Relaxed surfaces of Si5Be18C14 (P-4m2)

Miller indices refer to the conventional cell with roughly a = 3.0 Å, c = 30.4 Å. A slab's termination, or an adsorbate's site, needn't be the most stable one. Unless it was free, the lattice is the bulk crystal's, which may come from another functional.

A (107) slab (90 Be, 70 C and 25 Si atoms), relaxed in r2SCAN with the first 60 atoms held:
185
Lattice="3.0576 0 0 0 37.2361 0 0 0 25.1026" pbc="T T F"
Be 1.529 9.842 10.646
Be 0 12.482 10.632
Be 1.529 15.155 10.641
Be 0 17.716 10.572
Be 0 1.906 10.676
Be 1.529 4.546 10.662
Be 0 7.194 10.654
Be 0 33.909 10.736
Be 1.529 36.47 10.667
Be 1.529 1.017 11.92
Be 0 3.67 11.915
Be 1.529 6.316 11.905
Be 0 8.961 11.895
Be 1.529 11.614 11.891
Be 0 14.236 11.864
Be 1.529 16.985 11.927
Si 0 19.599 11.895
Si 1.529 22.264 11.898
Si 0 24.934 11.905
Si 1.529 27.603 11.912
Si 0 30.268 11.916
Be 1.529 32.882 11.883
Be 0 35.631 11.946
C 0 1.906 12.545
C 1.529 4.553 12.535
C 0 7.2 12.526
C 1.529 9.846 12.517
C 0 12.493 12.508
C 1.529 15.139 12.498
C 0 17.774 12.481
C 1.529 20.49 12.52
C 0 23.159 12.527
C 1.529 25.829 12.534
C 0 28.499 12.541
C 1.529 31.214 12.58
C 0 33.85 12.563
C 1.529 36.496 12.554
Be 1.529 8.085 13.148
Be 0 10.725 13.134
Be 1.529 13.397 13.143
Be 0 15.959 13.074
Be 0 0.149 13.178
Be 1.529 2.789 13.165
Be 0 5.437 13.156
Be 0 32.151 13.239
Be 1.529 34.712 13.169
Be 0 1.913 14.417
Be 1.529 4.558 14.407
Be 0 7.203 14.397
Be 1.529 9.857 14.393
Be 0 12.479 14.366
Be 1.529 15.228 14.429
Si 0 17.842 14.397
Si 1.529 20.506 14.4
Si 0 23.176 14.407
Si 1.529 25.846 14.414
Si 0 28.51 14.418
Be 1.529 31.124 14.386
Be 0 33.874 14.448
Be 1.529 36.496 14.422
Si 1.529 25.707 6.627
Si 1.529 31.156 6.62
Be 0 1.948 7.043
Be 1.529 4.562 7.035
Be 0 7.191 7.027
Be 1.529 9.826 7.016
Be 0 12.456 7.003
Be 1.529 15.092 6.998
Be 0 17.683 6.952
Si 0 33.801 7.046
Be 1.529 36.61 6.96
Be 1.529 20.383 7.117
Si 0 22.914 7.244
Si 0 28.396 7.229
C 1.529 34.834 7.34
C 1.529 18.597 7.441
C 1.529 23.895 7.431
C 0 26.606 7.428
C 1.529 29.356 7.438
C 0 0.183 7.505
C 1.529 2.798 7.514
C 0 5.427 7.505
C 1.529 8.063 7.495
C 0 10.701 7.483
C 1.529 13.339 7.472
C 0 15.97 7.458
C 0 21.148 7.518
C 0 32.04 7.473
Be 0 3.694 8.149
Be 1.529 6.32 8.136
Be 0 8.954 8.125
Be 1.529 11.591 8.116
Be 0 14.218 8.098
Be 1.529 16.87 8.11
Be 0 19.382 8.056
Be 1.529 1.072 8.161
Be 0 35.766 8.19
Be 1.529 2.805 9.435
Be 0 5.44 9.424
Be 1.529 8.078 9.413
Be 0 10.717 9.401
Be 1.529 13.364 9.397
Be 0 15.978 9.37
Be 1.529 18.694 9.443
Si 1.529 23.997 9.391
Si 0 26.697 9.359
Si 1.529 29.367 9.396
Si 0 32.045 9.35
Be 1.529 34.663 9.377
Be 0 0.182 9.466
Si 0 21.285 9.469
C 1.529 1.021 10.039
C 0 3.661 10.035
C 1.529 6.304 10.026
C 0 8.95 10.017
C 1.529 11.596 10.004
C 0 14.242 9.993
C 1.529 16.884 9.973
C 0 19.488 9.974
C 1.529 22.219 10.021
C 0 24.908 9.98
C 1.529 27.583 10.016
C 0 30.282 10.005
C 1.529 33.01 10.035
C 0 35.619 10.001
C 1.529 13.359 14.944
C 0 16.016 14.927
C 0 0.153 15.031
C 1.529 2.794 15.028
C 0 5.438 15.022
C 1.529 8.082 15.013
C 0 10.725 15
C 1.529 18.732 14.981
C 0 21.397 14.992
C 1.529 24.07 15
C 0 32.111 15.05
C 1.529 34.752 15.04
C 0 26.757 15.05
C 1.529 29.476 15.073
Be 0 3.685 15.647
Be 1.529 6.332 15.64
Be 0 8.98 15.632
Be 1.529 11.64 15.631
Be 0 14.253 15.571
Be 1.529 1.037 15.653
Be 0 30.398 15.729
Be 1.529 32.955 15.661
Be 0 35.631 15.666
Be 0 0.159 16.941
Be 1.529 2.806 16.931
Be 0 5.455 16.925
Be 1.529 8.106 16.917
Be 0 10.759 16.908
Be 1.529 13.442 16.867
Be 1.529 29.376 16.898
Be 1.529 34.741 16.943
Si 1.529 18.699 16.952
Si 0 21.407 16.985
Si 1.529 24.092 16.995
Si 0 26.775 17.022
Be 0 32.121 16.986
Si 0 15.989 17.132
C 0 19.611 17.325
C 0 14.198 17.362
C 1.529 16.931 17.398
C 1.529 22.309 17.37
C 0 24.997 17.376
C 1.529 6.331 17.546
C 0 8.976 17.535
C 1.529 11.622 17.513
C 1.529 1.045 17.557
C 0 3.687 17.552
C 0 30.374 17.579
C 1.529 33.006 17.577
C 0 35.643 17.564
C 1.529 27.762 17.657
Be 0 1.929 18.029
Be 1.529 4.576 18.023
Be 0 7.227 18.016
Be 1.529 9.886 18.005
Be 0 12.581 17.975
Be 1.529 31.199 18.033
Be 1.529 36.515 18.034
Be 0 33.88 18.054
Be 0 28.66 18.18

A (001) slab (36 Be, 28 C and 10 Si atoms), relaxed in r2SCAN:
74
Lattice="4.3241 0 0 0 4.3241 0 0 0 44.1902" pbc="T T F"
Be 0 0 7.201
Be 2.162 0 7.203
C 3.243 0.968 7.976
C 1.081 3.356 7.976
Be 0 2.162 8.819
Be 2.162 2.162 8.814
Be 0 0 9.15
Be 2.162 0 9.154
C 1.08 1.102 10.1
C 3.244 3.222 10.1
Be 0 2.162 11.141
Be 2.162 2.162 11.128
Be 0 0 11.214
Be 2.162 0 11.228
C 3.244 1.075 12.262
C 1.081 3.249 12.262
Be 0 0 13.331
Be 2.162 2.162 13.304
Be 2.162 0 13.379
Be 0 2.162 13.353
C 1.08 1.082 14.421
C 3.244 3.242 14.421
Be 0 0 15.427
Be 2.162 2.162 15.418
Be 2.162 0 15.607
Be 0 2.162 15.6
C 3.244 1.081 16.567
C 1.081 3.243 16.567
Si 0 0 17.725
Si 2.162 2.162 17.723
C 1.081 1.081 18.812
C 3.243 3.243 18.812
Si 2.162 0 19.906
Si 0 2.162 19.906
C 3.243 1.081 21.001
C 1.081 3.243 21.001
Si 0 0 22.095
Si 2.162 2.162 22.095
C 1.081 1.081 23.189
C 3.243 3.243 23.189
Si 2.162 0 24.284
Si 0 2.162 24.284
C 3.243 1.081 25.378
C 1.081 3.243 25.378
Si 0 0 26.467
Si 2.162 2.162 26.465
C 1.082 1.081 27.623
C 3.243 3.243 27.623
Be 2.162 0 28.591
Be 0 2.162 28.584
Be 0 0 28.772
Be 2.162 2.162 28.763
C 3.242 1.08 29.769
C 1.082 3.244 29.769
Be 2.162 0 30.837
Be 0 2.162 30.811
Be 0 0 30.887
Be 2.162 2.162 30.859
C 1.082 1.087 31.929
C 3.243 3.237 31.929
Be 2.162 0 33.049
Be 0 2.162 32.962
Be 2.162 2.162 32.976
Be 0 0 33.062
C 3.242 1.06 34.09
C 1.082 3.264 34.09
Be 0 2.162 35.036
Be 2.162 2.162 35.041
Be 0 0 35.376
Be 2.162 0 35.371
C 1.081 1.194 36.215
C 3.243 3.13 36.215
Be 0 2.162 36.987
Be 2.162 2.162 36.989

A (101) slab (72 Be, 56 C and 20 Si atoms), relaxed in r2SCAN with the first 53 atoms held:
148
Lattice="3.0576 0 0 0 30.6232 0 0 0 25.6761" pbc="T T F"
Si 0 3.739 10.775
Be 1.529 19.007 10.771
C 1.529 4.889 10.891
C 0 20.075 10.878
Be 0 6.029 11.005
Be 1.529 21.175 10.988
Be 0 8.123 11.215
Be 1.529 23.401 11.212
C 1.529 9.174 11.321
C 0 24.36 11.308
Be 0 10.256 11.429
Be 0 12.4 11.644
Si 1.529 27.682 11.641
C 1.529 13.474 11.752
C 0 28.771 11.751
Be 0 14.548 11.86
Si 1.529 1.414 12.078
Be 0 16.696 12.075
C 0 2.503 12.188
C 1.529 17.773 12.183
Be 0 18.841 12.291
Be 1.529 5.696 12.508
Be 0 20.974 12.505
C 0 6.873 12.626
C 1.529 22.071 12.615
Be 1.529 7.922 12.731
Be 0 23.068 12.715
Be 1.529 10.09 12.949
Si 0 25.358 12.945
C 0 11.171 13.058
C 1.529 26.441 13.053
Be 1.529 12.245 13.165
Be 1.529 14.396 13.381
Si 0 29.707 13.381
C 1.529 0.173 13.49
C 0 15.471 13.489
Be 1.529 16.547 13.597
Si 0 3.433 13.818
Be 1.529 18.701 13.813
C 1.529 4.584 13.933
C 0 19.77 13.92
Be 0 5.723 14.047
Be 1.529 20.87 14.031
Be 0 7.818 14.257
Be 1.529 23.096 14.254
C 1.529 8.869 14.363
C 0 24.055 14.35
Be 0 9.95 14.471
Be 0 12.095 14.687
Si 1.529 27.377 14.684
C 1.529 13.168 14.794
C 0 28.466 14.793
Be 0 14.243 14.902
Be 1.529 10.707 6.953
C 0 11.713 7.021
C 1.529 26.914 7.006
Be 1.529 12.652 7.11
Si 0 26.041 7.25
C 1.529 0.785 7.385
Be 1.529 15.096 7.364
C 0 16.057 7.452
Si 0 30.519 7.531
Be 1.529 17.011 7.557
Si 0 4.05 7.744
C 1.529 5.168 7.735
Be 1.529 19.415 7.8
Be 0 6.191 7.932
C 0 20.376 7.878
Be 1.529 21.334 7.986
Be 0 8.552 8.272
C 1.529 9.449 8.293
Be 0 10.575 8.399
Be 1.529 23.834 8.398
C 0 24.616 8.371
Si 1.529 27.973 8.513
Be 0 12.699 8.577
C 1.529 13.758 8.646
C 0 29.055 8.648
Be 0 14.832 8.803
Si 1.529 1.721 8.976
Be 0 16.997 9.022
C 0 2.813 9.13
C 1.529 18.075 9.082
Be 0 19.136 9.241
Be 1.529 5.984 9.451
C 0 7.144 9.469
Be 0 21.274 9.46
C 1.529 22.378 9.518
Be 1.529 8.227 9.654
Be 0 23.359 9.696
Be 1.529 10.414 9.934
C 0 11.472 10.039
Si 0 25.695 9.984
C 1.529 26.78 10.024
Be 1.529 12.548 10.119
Be 1.529 14.708 10.339
Si 0 30.011 10.339
C 1.529 0.494 10.432
C 0 15.765 10.454
Be 1.529 16.839 10.553
Si 1.529 1.129 15.131
Be 0 16.417 15.13
C 1.529 17.479 15.213
C 0 2.231 15.259
Be 0 18.55 15.337
Be 0 20.685 15.54
Be 1.529 5.369 15.585
C 0 6.553 15.645
C 1.529 21.731 15.591
Be 0 22.775 15.724
Be 1.529 7.585 15.767
Be 1.529 9.782 16.01
Si 0 25.037 16.034
C 0 10.853 16.149
C 1.529 26.118 16.101
Be 1.529 11.937 16.218
Be 1.529 14.114 16.437
Si 0 29.383 16.484
C 1.529 30.453 16.549
C 0 15.174 16.585
Be 1.529 16.264 16.656
Be 1.529 18.447 16.883
Si 0 3.135 16.992
C 0 19.504 17.029
C 1.529 4.286 17.103
Be 1.529 20.615 17.084
Be 0 5.416 17.154
Be 1.529 22.78 17.219
Be 0 7.49 17.317
C 0 23.722 17.254
C 1.529 8.581 17.39
Be 0 9.502 17.397
Si 1.529 27.302 17.503
Be 0 11.924 17.682
C 1.529 12.871 17.783
C 0 28.128 17.838
Be 0 13.84 17.87
Si 1.529 1.006 17.966
Be 0 16.26 18.122
C 1.529 17.201 18.217
C 0 1.824 18.282
Be 0 18.183 18.312
Be 1.529 5.321 18.646
Be 0 20.681 18.57
C 1.529 21.601 18.613
Be 0 22.673 18.632
C 0 6.327 18.689
Be 1.529 7.306 18.745

A (100) slab (72 Be, 56 C and 20 Si atoms), relaxed in r2SCAN with the first 74 atoms held:
148
Lattice="3.0576 0 0 0 30.4702 0 0 0 24.4216" pbc="T T F"
Si 1.529 2.189 9.918
C 0 3.283 9.918
Be 1.529 6.492 9.918
C 0 7.674 9.918
Be 1.529 8.729 9.918
Be 1.529 10.908 9.918
C 0 11.994 9.918
Be 1.529 13.073 9.918
Be 1.529 15.235 9.918
C 0 16.315 9.918
Be 1.529 17.397 9.918
Be 1.529 19.562 9.918
C 0 20.636 9.918
Be 1.529 21.742 9.918
Be 1.529 23.979 9.918
C 0 24.943 9.918
Si 1.529 28.282 9.918
C 0 29.376 9.918
Si 0 0 11.446
C 1.529 1.094 11.446
Si 0 4.371 11.446
C 1.529 5.528 11.446
Be 0 6.672 11.446
Be 0 8.777 11.446
C 1.529 9.834 11.446
Be 0 10.921 11.446
Be 0 13.076 11.446
C 1.529 14.155 11.446
Be 0 15.235 11.446
Be 0 17.394 11.446
C 1.529 18.476 11.446
Be 0 19.55 11.446
Be 0 21.693 11.446
C 1.529 22.796 11.446
Be 0 23.798 11.446
Si 0 26.099 11.446
C 1.529 27.187 11.446
Si 1.529 2.189 12.975
C 0 3.283 12.975
Be 1.529 6.492 12.975
C 0 7.674 12.975
Be 1.529 8.729 12.975
Be 1.529 10.908 12.975
C 0 11.994 12.975
Be 1.529 13.073 12.975
Be 1.529 15.235 12.975
C 0 16.315 12.975
Be 1.529 17.397 12.975
Be 1.529 19.562 12.975
C 0 20.636 12.975
Be 1.529 21.742 12.975
Be 1.529 23.979 12.975
C 0 24.943 12.975
Si 1.529 28.282 12.975
C 0 29.376 12.975
Si 0 0 14.504
C 1.529 1.094 14.504
Si 0 4.371 14.504
C 1.529 5.528 14.504
Be 0 6.672 14.504
Be 0 8.777 14.504
C 1.529 9.834 14.504
Be 0 10.921 14.504
Be 0 13.076 14.504
C 1.529 14.155 14.504
Be 0 15.235 14.504
Be 0 17.394 14.504
C 1.529 18.476 14.504
Be 0 19.55 14.504
Be 0 21.693 14.504
C 1.529 22.796 14.504
Be 0 23.798 14.504
Si 0 26.099 14.504
C 1.529 27.187 14.504
Be 1.529 24.948 6.444
C 0 3.221 6.856
Be 1.529 6.627 6.857
C 0 7.662 6.891
Be 1.529 8.585 6.907
Be 1.529 11.027 6.92
C 0 11.993 6.914
Be 1.529 12.951 6.921
Be 1.529 15.371 6.92
C 0 16.321 6.914
Be 1.529 17.298 6.921
Be 1.529 19.743 6.894
C 0 20.662 6.911
C 0 25.04 6.877
C 0 29.327 6.861
Be 1.529 21.694 6.968
Si 1.529 2.369 7.084
Si 1.529 28.467 7.118
Be 0 23.731 8.045
Si 0 4.364 8.296
C 1.529 5.521 8.31
C 1.529 9.829 8.342
C 1.529 14.156 8.344
C 1.529 18.483 8.34
Si 0 30.447 8.326
C 1.529 1.053 8.368
Be 0 6.654 8.362
Be 0 8.767 8.36
Be 0 10.905 8.376
Be 0 13.082 8.376
Be 0 15.237 8.377
Be 0 17.415 8.375
Be 0 19.573 8.365
Be 0 21.71 8.416
C 1.529 22.742 8.429
Si 0 26.072 8.368
C 1.529 27.166 8.41
C 0 3.277 16.041
Be 1.529 6.474 16.044
Be 1.529 10.921 16.039
Be 1.529 13.079 16.042
Be 1.529 15.249 16.04
Be 1.529 17.403 16.042
Be 1.529 19.579 16.047
Be 1.529 21.746 16.033
Be 1.529 23.964 16.01
C 0 24.901 16.004
Si 1.529 2.172 16.079
C 0 7.617 16.144
Be 1.529 8.722 16.069
C 0 11.986 16.089
C 0 16.315 16.087
C 0 20.648 16.099
Si 1.529 28.272 16.091
C 0 29.362 16.074
Si 0 0.224 17.341
Si 0 26.277 17.257
Si 0 4.372 17.532
Be 0 8.885 17.527
C 1.529 9.824 17.518
Be 0 10.802 17.496
Be 0 13.204 17.505
C 1.529 14.153 17.513
Be 0 15.123 17.498
Be 0 17.526 17.505
C 1.529 18.48 17.515
Be 0 19.446 17.504
Be 0 21.862 17.502
C 1.529 22.836 17.513
Be 0 23.775 17.49
C 1.529 27.126 17.526
C 1.529 1.097 17.579
Be 0 6.521 17.58
C 1.529 5.472 17.67
